Relaxed structures from a DFT study of C on Sn's site in free-standing monolayer 1T-SnS2

They can include metastable forms and reference structures, such as a clean host or a free molecule. Learned potentials proposed many of the starting structures, and made any amorphous part.

A slab (CS72Sn35), relaxed in HSE06:
108
Lattice="21.9573 0 0 -10.9787 19.0156 0 0 0 19" pbc="T T F"
S 1.686 0.749 7.896
S 11.186 17.19 7.886
S 5.537 1.087 7.993
S 19.979 1.142 8.036
S 12.807 13.678 7.98
S -7.233 16.858 8.025
S 16.462 1.035 8.142
S 9.161 1.059 8.063
S 12.811 1.056 8.1
S 7.306 4.229 8.061
S 10.986 4.222 8.072
S 14.654 4.215 8.107
S 18.314 4.24 8.141
S -1.831 7.398 8.087
S 1.814 7.388 8.103
S 5.47 7.377 8.065
S 9.145 7.395 8.056
S 12.814 7.388 8.067
S 16.47 7.391 8.093
S -3.664 10.56 8.072
S -0.008 10.568 8.072
S 3.646 10.571 8.061
S 7.322 10.587 8.061
S 10.967 10.572 8.05
S 14.643 10.552 8.052
S -5.48 13.72 8.063
S -1.836 13.739 8.072
S 1.821 13.739 8.073
S 5.485 13.751 8.1
S -3.641 16.905 8.069
S 0 16.91 8.079
S 3.653 16.903 8.089
S 3.551 4.146 8.185
S 0.071 4.223 8.156
S 9.161 13.868 8.177
S 7.355 16.843 8.153
C -9.938 18.421 8.688
Sn 3.797 0.027 9.403
Sn 12.854 15.716 9.39
Sn 7.364 0.003 9.505
Sn 11.006 0.009 9.537
Sn 5.486 3.198 9.52
Sn 9.163 3.177 9.51
Sn 12.835 3.166 9.545
Sn 7.32 6.345 9.51
Sn 10.986 6.334 9.51
Sn 14.655 6.317 9.541
Sn 3.645 6.366 9.548
Sn -1.836 9.496 9.526
Sn 1.819 9.512 9.524
Sn 5.474 9.516 9.5
Sn 9.144 9.504 9.504
Sn 12.809 9.492 9.499
Sn 16.474 9.48 9.527
Sn 14.659 12.637 9.493
Sn -3.646 12.657 9.521
Sn 0.002 12.675 9.519
Sn 3.65 12.684 9.523
Sn 7.287 12.675 9.541
Sn 10.952 12.666 9.506
Sn -5.446 15.821 9.516
Sn -1.807 15.845 9.526
Sn 1.836 15.857 9.53
Sn 14.676 0.014 9.57
Sn 18.446 0.014 9.574
Sn 20.19 3.034 9.575
Sn 16.521 3.139 9.571
Sn -0.045 6.343 9.568
Sn 18.305 6.299 9.566
Sn 5.462 15.882 9.566
Sn 1.736 3.312 9.847
Sn 8.975 15.855 9.843
S -9.457 18.138 10.344
S 3.674 2.022 10.942
S 7.306 2.108 10.947
S 7.312 8.458 10.949
S 12.805 11.636 10.934
S -7.339 14.807 10.935
S 11.066 14.824 10.929
S -5.514 17.964 10.944
S 10.962 2.122 10.981
S 14.627 2.129 11.021
S -1.829 5.287 11.003
S 5.491 5.288 10.976
S 9.138 5.287 10.959
S 12.789 5.295 10.981
S 16.448 5.285 11.018
S -3.665 8.463 10.986
S -0.004 8.479 10.99
S 3.673 8.481 10.975
S 10.971 8.461 10.953
S 14.622 8.464 10.972
S -5.497 11.626 10.968
S -1.832 11.625 10.973
S 1.825 11.623 10.973
S 5.472 11.594 10.972
S 9.146 11.618 10.966
S -3.658 14.787 10.976
S -0.005 14.787 10.977
S 3.635 14.778 10.99
S -1.838 17.961 10.977
S 1.819 17.957 10.992
S 5.487 17.955 11.003
S 18.3 2.111 11.069
S 0.033 2.195 11.091
S 1.871 5.435 11.114
S 7.207 14.676 11.109
S 9.096 17.888 11.086

A slab (CS72Sn35), relaxed in HSE06:
108
Lattice="21.9573 0 0 -10.9787 19.0156 0 0 0 19" pbc="T T F"
S 1.978 1.149 7.87
S 19.965 1.15 7.873
S 10.973 16.727 7.87
S 5.619 1.102 8.039
S 16.329 1.101 8.049
S 3.759 4.325 8.041
S 18.19 4.323 8.049
S 9.113 13.598 8.042
S 12.834 13.598 8.04
S -0.006 4.185 8.074
S -7.362 16.927 8.068
S 7.352 16.928 8.075
S 9.178 1.062 8.195
S 12.773 1.062 8.2
S 10.976 4.236 8.215
S 7.371 4.26 8.165
S 14.58 4.259 8.173
S -1.833 7.403 8.183
S 1.824 7.404 8.181
S 5.503 7.424 8.196
S 9.153 7.393 8.213
S 12.798 7.392 8.215
S 16.446 7.423 8.2
S 7.301 10.538 8.196
S 10.975 10.502 8.166
S 14.648 10.536 8.196
S -3.66 10.567 8.23
S -0.004 10.571 8.236
S 3.652 10.569 8.231
S -5.487 13.733 8.175
S -1.829 13.733 8.233
S 1.822 13.734 8.236
S 5.479 13.735 8.181
S -3.658 16.901 8.175
S -0.003 16.901 8.229
S 3.651 16.902 8.183
Sn 3.649 0.134 9.3
Sn 18.3 0.133 9.308
Sn 1.939 3.103 9.301
Sn 20.013 3.101 9.308
Sn 9.261 15.786 9.303
Sn 12.688 15.788 9.3
Sn 5.525 3.194 9.54
Sn 16.426 3.193 9.55
Sn 10.975 12.634 9.54
Sn 7.308 0.016 9.597
Sn 14.641 0.016 9.607
Sn -0.005 6.288 9.59
Sn 3.663 6.329 9.6
Sn 18.285 6.328 9.607
Sn 7.329 12.679 9.601
Sn 14.619 12.679 9.597
Sn -5.539 15.875 9.582
Sn 5.53 15.875 9.591
Sn 10.974 0.006 9.666
Sn 9.155 3.172 9.653
Sn 12.795 3.171 9.658
Sn 7.32 6.349 9.653
Sn 10.975 6.341 9.679
Sn 14.63 6.349 9.659
Sn -1.83 9.497 9.672
Sn 1.821 9.497 9.672
Sn 5.488 9.509 9.666
Sn 9.14 9.502 9.653
Sn 12.81 9.501 9.654
Sn 16.461 9.509 9.666
Sn -3.673 12.69 9.667
Sn -0.004 12.679 9.698
Sn 3.664 12.69 9.672
Sn -1.847 15.851 9.667
Sn 1.839 15.851 9.672
C 21.954 0.002 10.792
S -0.003 1.715 10.902
S 3.666 2.121 10.905
S 18.284 2.12 10.913
S -1.813 5.117 10.946
S 1.807 5.117 10.942
S 10.975 14.78 10.906
S -7.458 14.894 10.938
S 7.451 14.893 10.943
S -5.648 18.028 10.937
S 5.64 18.027 10.946
S -9.498 18.161 10.902
S 9.491 18.161 10.902
S 7.295 2.12 11.056
S 10.973 2.115 11.12
S 14.653 2.12 11.064
S 5.48 5.264 11.056
S 9.138 5.281 11.114
S 12.809 5.282 11.118
S 16.469 5.265 11.064
S -3.654 8.417 11.102
S -0.004 8.391 11.094
S 3.646 8.415 11.1
S 7.316 8.453 11.118
S 10.974 8.461 11.115
S 14.633 8.455 11.12
S -1.845 11.618 11.128
S 1.836 11.617 11.13
S 9.16 11.638 11.057
S 12.79 11.638 11.056
S -5.522 11.652 11.097
S 5.514 11.65 11.1
S -3.72 14.825 11.088
S -0.006 14.804 11.128
S 3.71 14.824 11.094
S -1.873 17.972 11.097
S 1.862 17.972 11.102

A slab (CS72Sn35, charge -1, net moment 1 μB), relaxed in HSE06:
108
Lattice="21.9573 0 0 -10.9787 19.0156 0 0 0 19" pbc="T T F"
S 1.97 1.153 7.861
S 19.988 1.152 7.862
S 10.978 16.73 7.871
S 5.62 1.095 8.05
S 16.337 1.095 8.05
S 3.764 4.324 8.039
S 18.193 4.324 8.039
S 9.113 13.596 8.037
S 12.844 13.597 8.038
S 0 4.18 8.066
S -7.356 16.91 8.069
S 7.356 16.911 8.068
S 9.17 1.06 8.199
S 12.787 1.06 8.199
S 7.373 4.245 8.164
S 10.979 4.231 8.21
S 14.584 4.245 8.164
S -1.841 7.413 8.178
S 1.84 7.413 8.178
S 5.498 7.427 8.195
S 9.163 7.392 8.206
S 12.795 7.392 8.206
S 16.459 7.427 8.195
S 7.303 10.536 8.194
S 10.979 10.487 8.159
S 14.654 10.537 8.195
S -3.656 10.559 8.232
S 0 10.573 8.239
S 3.655 10.559 8.231
S -5.494 13.738 8.18
S -1.814 13.738 8.24
S 1.813 13.738 8.239
S 5.494 13.738 8.179
S -3.654 16.898 8.182
S 0 16.886 8.233
S 3.654 16.898 8.181
Sn 3.636 0.129 9.31
Sn 18.321 0.129 9.31
Sn 1.94 3.101 9.297
Sn 20.017 3.102 9.296
Sn 9.263 15.78 9.296
Sn 12.694 15.782 9.297
Sn 5.525 3.189 9.543
Sn 16.432 3.189 9.543
Sn 10.979 12.629 9.538
Sn 7.307 0.009 9.609
Sn 14.65 0.009 9.608
Sn 0 6.289 9.589
Sn 3.665 6.327 9.601
Sn 18.292 6.328 9.601
Sn 9.143 9.497 9.648
Sn 12.814 9.498 9.648
Sn 7.331 12.677 9.6
Sn 14.626 12.677 9.601
Sn -5.534 15.876 9.594
Sn 5.534 15.876 9.593
Sn 10.979 0.001 9.671
Sn 9.157 3.166 9.653
Sn 12.8 3.166 9.653
Sn 7.322 6.346 9.65
Sn 10.979 6.336 9.671
Sn 14.635 6.346 9.651
Sn -5.491 9.508 9.668
Sn -1.825 9.498 9.675
Sn 1.825 9.498 9.674
Sn 5.49 9.507 9.667
Sn -3.668 12.69 9.677
Sn 0 12.679 9.706
Sn 3.668 12.69 9.676
Sn -1.844 15.85 9.678
Sn 1.844 15.85 9.677
C 0 0.003 10.793
S 0 1.718 10.896
S 3.664 2.135 10.911
S 18.294 2.136 10.911
S -1.822 5.111 10.943
S 1.821 5.111 10.943
S 10.978 14.788 10.903
S -7.46 14.89 10.944
S 7.459 14.889 10.943
S -9.495 18.162 10.905
S 9.496 18.162 10.905
S -5.626 18.017 10.955
S 5.626 18.017 10.955
S 7.297 2.119 11.061
S 10.979 2.126 11.122
S 14.66 2.119 11.061
S 5.476 5.258 11.057
S 9.151 5.275 11.112
S 12.806 5.275 11.112
S 16.481 5.258 11.057
S -3.651 8.414 11.103
S 0 8.4 11.098
S 3.651 8.414 11.103
S 7.321 8.461 11.118
S 10.978 8.456 11.109
S 14.636 8.461 11.118
S -5.531 11.643 11.106
S -1.83 11.609 11.139
S 1.83 11.609 11.138
S 5.531 11.643 11.105
S 9.159 11.632 11.055
S 12.798 11.632 11.055
S -3.718 14.834 11.102
S 0 14.803 11.139
S 3.718 14.834 11.101
S -1.881 17.967 11.108
S 1.881 17.967 11.108

A slab (CS72Sn35), relaxed in HSE06:
108
Lattice="21.9573 0 0 -10.9787 19.0156 0 0 0 19" pbc="T T F"
S 5.485 1.119 7.693
S 3.649 10.554 7.749
S -7.177 16.916 7.689
S 9.155 1.055 7.757
S 12.85 1.051 7.81
S 7.297 4.223 7.758
S 11 4.217 7.762
S 14.702 4.2 7.832
S -1.797 7.355 7.848
S 1.796 7.362 7.836
S 5.461 7.353 7.769
S 9.155 7.391 7.755
S 12.831 7.394 7.783
S 16.504 7.356 7.81
S -3.645 10.552 7.76
S 0.001 10.551 7.769
S 7.317 10.556 7.75
S 11 10.605 7.814
S 14.627 10.596 7.811
S -5.495 13.707 7.772
S -1.824 13.729 7.751
S 1.833 13.744 7.763
S 5.485 13.736 7.783
S 9.166 13.742 7.815
S -3.64 16.905 7.774
S 0.016 16.914 7.781
S 3.669 16.919 7.833
S 16.56 1.05 7.911
S 7.29 16.912 7.93
S 10.731 17.212 7.92
S 3.504 4.123 7.951
S 18.446 4.101 8.015
S 12.791 13.9 8.017
S 0.012 4.161 8.08
S 20.415 0.871 8.218
S 1.345 0.706 8.317
C 10.797 18.79 8.812
Sn -7.204 18.951 9.032
Sn 10.983 -0.001 9.237
Sn 5.467 3.178 9.227
Sn 9.15 3.169 9.194
Sn 12.825 3.169 9.24
Sn 7.321 6.332 9.206
Sn 10.99 6.337 9.207
Sn 14.65 6.336 9.25
Sn -5.481 9.516 9.226
Sn -1.833 9.516 9.234
Sn 1.832 9.514 9.226
Sn 5.486 9.504 9.196
Sn 9.156 9.502 9.209
Sn -3.661 12.675 9.211
Sn -0.003 12.677 9.201
Sn 3.654 12.666 9.207
Sn 7.306 12.65 9.229
Sn -5.498 15.808 9.216
Sn -1.822 15.84 9.213
Sn 1.823 15.842 9.241
Sn -3.643 18.997 9.201
Sn -3.64 6.349 9.312
Sn 3.654 6.352 9.27
Sn 12.817 9.515 9.251
Sn -7.317 12.704 9.31
Sn 10.998 12.691 9.335
Sn 5.46 15.816 9.296
Sn 9.115 15.751 9.329
Sn 3.663 19.006 9.306
Sn 16.505 3.171 9.357
Sn 0.002 6.37 9.386
Sn 7.295 18.983 9.427
Sn -1.733 3.208 9.712
Sn 1.735 3.244 9.699
Sn -9.134 15.975 9.681
S 7.3 2.091 10.637
S 9.149 5.266 10.648
S 7.312 8.429 10.646
S 10.814 18.568 10.625
S 3.648 1.919 10.67
S 10.967 2.115 10.667
S 14.629 2.106 10.739
S 5.503 5.26 10.689
S 12.803 5.275 10.68
S 10.974 8.428 10.669
S 14.647 8.442 10.685
S -3.668 8.495 10.7
S 0.008 8.524 10.73
S 3.689 8.494 10.676
S -5.453 11.59 10.683
S -1.823 11.639 10.663
S 1.829 11.632 10.66
S 5.476 11.599 10.659
S 9.113 11.567 10.685
S 7.244 14.714 10.739
S -3.626 14.801 10.655
S -0.001 14.787 10.669
S 3.625 14.763 10.7
S -5.55 17.974 10.652
S -1.843 17.97 10.677
S 1.806 17.954 10.713
S 16.459 5.298 10.753
S 12.821 11.586 10.751
S -7.084 14.679 10.839
S 5.441 17.923 10.809
S 18.282 2.062 10.896
S -1.882 5.458 10.888
S 1.923 5.467 10.876
S 10.79 14.676 10.877
S 9.012 17.738 10.997
S 0.022 2.654 11.311

A slab (CS72Sn35, charge +2), relaxed in rev-vdW-DF2:
108
Lattice="22.0974 0 0 -11.0487 19.1369 0 0 0 19" pbc="T T F"
S 12.864 13.758 7.591
S 11.035 10.569 7.693
S 14.749 10.597 7.723
S 9.204 13.835 7.723
S 5.459 1.115 7.831
S 9.192 1.058 7.835
S 11.06 4.214 7.809
S 9.187 7.389 7.778
S 12.914 7.382 7.764
S 16.627 7.386 7.839
S -3.672 10.64 7.812
S 3.658 10.633 7.828
S 7.345 10.603 7.761
S 1.835 13.848 7.841
S 5.513 13.838 7.814
S -5.537 13.852 7.77
S -1.855 13.853 7.829
S -3.731 17.043 7.842
S -7.443 17.082 7.84
S 10.992 17.294 7.847
S 12.941 1.047 7.857
S 16.713 1.056 7.935
S 7.311 4.228 7.859
S 14.808 4.206 7.862
S -1.805 7.426 7.94
S 5.475 7.388 7.861
S -0.006 10.644 7.861
S -0.007 17.027 7.853
S 3.709 17.029 7.877
S 7.376 17.033 7.908
S 1.807 7.424 7.952
S 3.515 4.142 8.095
S 18.593 4.135 8.075
S 20.668 0.79 8.191
S 0.019 4.225 8.189
S 1.442 0.791 8.306
C 11.031 18.899 8.787
Sn 12.856 15.762 9.032
Sn 11.025 12.668 9.148
Sn 9.199 9.523 9.227
Sn 12.896 9.52 9.199
Sn 7.33 12.708 9.25
Sn 14.741 12.708 9.189
Sn 7.38 0.007 9.327
Sn 11.067 0.002 9.334
Sn 3.767 0.065 9.292
Sn 9.213 3.189 9.307
Sn 12.917 3.178 9.317
Sn 7.364 6.372 9.32
Sn 11.057 6.352 9.263
Sn 14.75 6.355 9.303
Sn -5.518 9.561 9.271
Sn 5.509 9.565 9.294
Sn -3.685 12.76 9.291
Sn -0.006 12.775 9.328
Sn 3.671 12.757 9.313
Sn 9.145 15.83 9.298
Sn -5.53 15.924 9.308
Sn -1.845 15.953 9.331
Sn 1.839 15.953 9.346
Sn 5.508 3.236 9.413
Sn 16.623 3.188 9.422
Sn -3.669 6.407 9.417
Sn 3.67 6.423 9.439
Sn -1.849 9.599 9.355
Sn 1.838 9.6 9.364
Sn 5.509 15.921 9.358
Sn 3.72 19.13 9.374
Sn -0.004 6.457 9.529
Sn 7.416 19.116 9.455
Sn -1.745 3.306 9.832
Sn 1.752 3.333 9.87
S 12.876 11.695 10.645
S 11.131 14.856 10.641
S 11.11 18.586 10.604
S 11.057 8.505 10.712
S 14.716 8.519 10.737
S -5.575 11.731 10.739
S 9.227 11.687 10.69
S -7.482 14.915 10.673
S 7.348 2.103 10.818
S 11.049 2.122 10.801
S 14.753 2.108 10.848
S 9.219 5.307 10.782
S 12.891 5.311 10.778
S 7.382 8.516 10.764
S -3.729 8.588 10.831
S -1.869 11.741 10.811
S 1.842 11.734 10.824
S 5.54 11.691 10.775
S 7.371 14.795 10.801
S -3.725 14.89 10.796
S -0.017 14.898 10.82
S 3.684 14.872 10.827
S -5.629 18.052 10.81
S -1.872 18.074 10.819
S 1.852 18.071 10.837
S 5.548 5.333 10.885
S 16.562 5.329 10.866
S -0.007 8.617 10.906
S 3.718 8.584 10.852
S 5.58 18.026 10.887
S 3.675 2.008 10.951
S 18.446 2.045 10.989
S 9.274 17.804 11.025
S -1.909 5.522 11.062
S 1.914 5.538 11.088
S 0 2.575 11.409

A slab (CS72Sn35, charge +1, net moment 1 μB), relaxed in r2SCAN+rVV10:
108
Lattice="21.931 0 0 -10.9655 18.9928 0 0 0 19" pbc="T T F"
S 5.461 1.111 7.721
S 9.131 7.357 7.734
S 12.814 7.356 7.745
S 7.294 10.534 7.722
S 10.968 10.541 7.718
S 14.62 10.555 7.738
S 9.138 13.725 7.729
S -7.283 16.921 7.749
S 9.137 1.049 7.773
S 12.838 1.042 7.814
S 7.276 4.207 7.773
S 10.981 4.196 7.761
S 14.685 4.183 7.82
S 5.444 7.339 7.775
S 16.486 7.342 7.793
S 1.792 7.365 7.846
S -3.649 10.554 7.761
S -0.008 10.556 7.787
S 3.634 10.552 7.758
S -5.494 13.725 7.752
S -1.835 13.734 7.773
S 1.821 13.738 7.784
S 5.469 13.73 7.773
S 12.768 13.775 7.764
S -3.673 16.898 7.788
S 0.002 16.895 7.802
S 3.669 16.9 7.837
S 10.794 17.176 7.814
S 16.557 1.044 7.896
S -1.801 7.363 7.851
S 7.298 16.901 7.888
S 3.5 4.111 7.964
S 18.425 4.098 7.995
S 0.01 4.178 8.065
S 1.405 0.748 8.238
S 20.437 0.847 8.164
C 10.87 18.763 8.733
Sn 3.764 0.012 9.116
Sn 9.141 3.166 9.223
Sn 7.307 6.325 9.226
Sn 10.973 6.318 9.206
Sn 14.634 6.318 9.246
Sn -5.481 9.499 9.22
Sn 5.47 9.492 9.208
Sn 9.134 9.472 9.182
Sn 12.797 9.477 9.192
Sn 7.284 12.625 9.203
Sn 10.958 12.624 9.199
Sn -3.661 12.662 9.228
Sn -0.008 12.669 9.244
Sn 3.643 12.656 9.234
Sn 14.618 12.656 9.217
Sn -5.489 15.8 9.242
Sn -3.637 18.989 9.238
Sn 10.978 0.001 9.266
Sn 5.463 3.194 9.276
Sn 12.813 3.16 9.255
Sn -3.641 6.347 9.321
Sn 3.641 6.356 9.303
Sn -1.837 9.513 9.261
Sn 1.823 9.513 9.258
Sn 9.089 15.724 9.265
Sn -1.829 15.827 9.256
Sn 1.821 15.827 9.277
Sn 5.461 15.8 9.303
Sn 12.767 15.802 9.284
Sn 3.676 18.985 9.32
Sn 16.489 3.165 9.355
Sn -0.005 6.379 9.401
Sn 7.324 18.968 9.412
Sn -1.731 3.227 9.697
Sn 1.732 3.26 9.701
S 10.95 18.476 10.548
S 9.127 11.576 10.649
S 7.288 2.092 10.693
S 10.957 2.112 10.708
S 5.493 5.272 10.74
S 9.139 5.267 10.682
S 12.789 5.273 10.699
S 7.31 8.434 10.667
S 10.963 8.432 10.657
S 14.613 8.445 10.68
S -3.685 8.5 10.729
S 3.683 8.494 10.72
S -5.5 11.616 10.683
S -1.843 11.634 10.71
S 1.825 11.626 10.712
S 5.484 11.593 10.682
S 12.786 11.593 10.661
S -7.278 14.742 10.726
S 7.284 14.693 10.733
S 10.902 14.69 10.719
S -3.668 14.78 10.707
S -0.012 14.775 10.725
S 3.638 14.75 10.74
S -5.567 17.941 10.698
S -1.853 17.944 10.725
S 3.64 1.956 10.76
S 14.627 2.1 10.767
S 16.439 5.29 10.772
S -0.002 8.523 10.773
S 1.822 17.934 10.755
S 5.492 17.896 10.823
S 18.286 2.049 10.9
S -1.885 5.452 10.914
S 1.905 5.462 10.915
S 9.127 17.699 10.962
S 0.012 2.585 11.282

A slab (CS72Sn35, charge +1, net moment 1 μB), relaxed in rev-vdW-DF2:
108
Lattice="22.0974 0 0 -11.0487 19.1369 0 0 0 19" pbc="T T F"
S 5.499 1.121 7.711
S 11.064 4.228 7.734
S 9.197 7.412 7.711
S 12.913 7.411 7.718
S -3.673 10.637 7.746
S 3.66 10.631 7.742
S 7.346 10.614 7.698
S 11.051 10.617 7.687
S 14.734 10.636 7.713
S -5.536 13.836 7.737
S 5.511 13.835 7.749
S 9.207 13.831 7.699
S 12.867 13.862 7.726
S -7.343 17.061 7.749
S 12.937 1.049 7.787
S 9.204 1.057 7.751
S 7.329 4.24 7.756
S 14.8 4.216 7.795
S -1.809 7.42 7.843
S 1.803 7.42 7.843
S 5.481 7.393 7.762
S 16.617 7.398 7.774
S -0.008 10.636 7.775
S -1.851 13.838 7.757
S 1.833 13.842 7.763
S -3.708 17.027 7.773
S 0.001 17.022 7.779
S 3.698 17.028 7.812
S 10.871 17.333 7.788
S 16.688 1.054 7.874
S 7.359 17.032 7.862
S 3.525 4.142 7.959
S 18.568 4.13 7.978
S 20.609 0.857 8.145
S 0.015 4.216 8.061
S 1.41 0.766 8.213
C 10.96 18.917 8.712
Sn 3.795 0.023 9.133
Sn 7.387 -0.001 9.242
Sn 9.212 3.191 9.219
Sn 12.912 3.184 9.246
Sn 7.363 6.374 9.228
Sn 11.057 6.366 9.198
Sn 14.747 6.366 9.241
Sn 9.202 9.543 9.175
Sn 12.895 9.548 9.183
Sn -5.521 9.572 9.219
Sn 5.511 9.566 9.21
Sn 7.338 12.721 9.196
Sn 11.04 12.714 9.182
Sn -3.689 12.76 9.232
Sn -0.008 12.767 9.246
Sn 3.671 12.753 9.233
Sn 14.727 12.75 9.211
Sn 11.063 0.001 9.259
Sn 5.509 3.223 9.286
Sn -3.667 6.396 9.327
Sn 3.668 6.408 9.318
Sn -1.85 9.587 9.27
Sn 1.837 9.587 9.267
Sn 9.156 15.841 9.26
Sn -5.53 15.922 9.254
Sn -1.843 15.947 9.257
Sn 1.836 15.947 9.271
Sn 5.505 15.922 9.297
Sn 12.851 15.906 9.261
Sn 3.706 19.129 9.312
Sn 16.616 3.191 9.353
Sn -0.005 6.43 9.418
Sn 7.38 19.114 9.411
Sn -1.746 3.251 9.703
Sn 1.75 3.29 9.716
S 11.056 18.631 10.538
S 7.351 2.11 10.716
S 11.042 2.128 10.72
S 9.212 5.308 10.697
S 12.886 5.313 10.71
S 7.367 8.501 10.685
S 11.049 8.495 10.667
S 14.722 8.509 10.694
S 3.714 8.564 10.748
S -5.548 11.709 10.702
S -1.857 11.726 10.735
S 1.84 11.718 10.735
S 5.529 11.684 10.7
S 9.199 11.667 10.658
S 12.879 11.68 10.669
S 7.345 14.807 10.747
S 10.981 14.79 10.732
S -7.347 14.862 10.742
S -3.698 14.892 10.733
S -0.01 14.89 10.743
S -5.603 18.081 10.726
S -1.863 18.084 10.744
S 3.671 1.974 10.8
S 14.738 2.116 10.779
S 5.541 5.315 10.769
S 16.561 5.331 10.79
S -3.715 8.568 10.753
S -0.003 8.591 10.805
S 3.667 14.865 10.754
S 5.535 18.032 10.838
S 1.838 18.071 10.767
S 18.42 2.064 10.923
S -1.903 5.486 10.944
S 1.92 5.501 10.953
S 9.229 17.836 10.979
S 0.013 2.604 11.313

A slab (CS72Sn35), relaxed in rev-vdW-DF2:
108
Lattice="22.0974 0 0 -11.0487 19.1369 0 0 0 19" pbc="T T F"
S 20.134 1.133 7.849
S 1.962 1.131 7.851
S 11.051 16.874 7.853
S 5.645 1.096 7.998
S 16.453 1.097 7.995
S -0.001 4.214 8.018
S 3.772 4.339 7.996
S 18.327 4.338 7.997
S 9.177 13.7 7.994
S 12.922 13.701 7.999
S -7.399 17.03 8.024
S 7.399 17.03 8.017
S 9.235 1.06 8.14
S 12.86 1.061 8.138
S 7.414 4.28 8.106
S 11.049 4.258 8.145
S 14.683 4.281 8.105
S 9.212 7.439 8.144
S 12.886 7.44 8.145
S -1.84 7.451 8.128
S 1.839 7.45 8.127
S 5.537 7.468 8.137
S 16.561 7.469 8.14
S 7.35 10.607 8.136
S 11.05 10.576 8.105
S 14.748 10.608 8.142
S -5.516 13.82 8.134
S 5.516 13.819 8.125
S -3.677 17.005 8.133
S 3.676 17.005 8.126
S -3.678 10.635 8.18
S -0.001 10.638 8.186
S 3.677 10.634 8.175
S -1.837 13.819 8.188
S 1.835 13.818 8.184
S -0.001 17.005 8.179
Sn 3.668 0.125 9.3
Sn 18.43 0.124 9.298
Sn 1.939 3.114 9.297
Sn 20.159 3.112 9.302
Sn 9.322 15.898 9.296
Sn 12.775 15.898 9.301
Sn 5.557 3.21 9.524
Sn 16.539 3.21 9.522
Sn 11.048 12.717 9.524
Sn 7.356 0.013 9.586
Sn 11.049 0.004 9.644
Sn 14.741 0.013 9.581
Sn 9.216 3.189 9.623
Sn 12.882 3.189 9.622
Sn 0 6.329 9.571
Sn 3.689 6.364 9.581
Sn 7.369 6.387 9.621
Sn 11.049 6.379 9.639
Sn 14.728 6.386 9.623
Sn 18.409 6.363 9.583
Sn 5.527 9.567 9.64
Sn 9.202 9.561 9.621
Sn 12.895 9.561 9.624
Sn 16.57 9.566 9.646
Sn 7.381 12.76 9.58
Sn 14.716 12.76 9.587
Sn -5.567 15.973 9.578
Sn 5.568 15.973 9.57
Sn -1.837 9.556 9.656
Sn 1.837 9.556 9.654
Sn -3.691 12.768 9.659
Sn 0 12.758 9.684
Sn 3.691 12.768 9.652
Sn -1.854 15.95 9.658
Sn 1.854 15.95 9.654
C -0.002 0.001 10.832
S -0.001 1.728 10.948
S 3.692 2.133 10.93
S 18.403 2.131 10.929
S 11.046 14.873 10.929
S -9.555 18.276 10.944
S 9.551 18.274 10.941
S -1.816 5.149 10.966
S 1.817 5.149 10.965
S -7.499 14.989 10.97
S 7.497 14.989 10.963
S -5.681 18.137 10.97
S 5.68 18.135 10.964
S 7.346 2.136 11.07
S 11.049 2.132 11.124
S 14.751 2.134 11.067
S 5.521 5.296 11.068
S 9.203 5.314 11.114
S 12.895 5.313 11.114
S 16.576 5.294 11.069
S 0.001 8.442 11.111
S -3.674 8.464 11.117
S 3.675 8.466 11.113
S 7.37 8.503 11.121
S 11.048 8.511 11.114
S 14.727 8.502 11.125
S -5.555 11.721 11.119
S 1.854 11.688 11.147
S 5.554 11.721 11.112
S 9.222 11.708 11.067
S 12.872 11.708 11.07
S -3.736 14.915 11.117
S 0.001 14.897 11.15
S 3.737 14.915 11.11
S -1.879 18.087 11.118
S 1.881 18.086 11.115
S -1.852 11.688 11.151
